Relaxed surfaces of GeMg3Ti4O12 (R-3)

Miller indices refer to the conventional cell with roughly a = 5.0 Å, c = 60.7 Å. A slab's termination, or an adsorbate's site, needn't be the most stable one. Unless it was free, the lattice is the bulk crystal's, which may come from another functional.

A (0001) slab (2 Ge, 6 Mg, 24 O and 8 Ti atoms), relaxed in r2SCAN:
40
Lattice="5.0385 0 0 -2.5192 4.3634 0 0 0 32.6634" pbc="T T F"
Ge 0 0 7.35
O 1.68 0.021 8.338
O 4.181 1.444 8.338
O 1.697 2.898 8.338
Ti 0 2.909 9.129
Ti 2.519 1.454 9.629
O 0.877 1.637 10.502
O -1.54 2.786 10.502
O 0.663 4.304 10.502
Mg 0 0 11.392
Mg 0 2.909 12.013
O 1.536 0.089 12.903
O 4.194 1.286 12.903
O 1.828 2.989 12.903
Ti 2.519 1.454 13.698
Ti 0 0 14.329
O 3.364 0.165 15.126
O 0.98 1.367 15.126
O 3.213 2.831 15.126
Mg 0 2.909 16.041
Mg 2.519 1.454 16.622
O -0.694 1.533 17.537
O 1.539 2.996 17.537
O -0.845 4.198 17.537
Ti 0 0 18.334
Ti 0 2.909 18.966
O 0.691 1.374 19.76
O -1.675 3.078 19.76
O 0.983 4.275 19.76
Mg 2.519 1.454 20.65
Mg 0 0 21.272
O 1.856 0.059 22.161
O 4.059 1.578 22.161
O 1.643 2.727 22.161
Ti 0 2.909 23.034
Ti 2.519 1.454 23.535
O 0.822 1.465 24.325
O -1.661 2.919 24.325
O 0.84 4.343 24.325
Ge 0 0 25.313
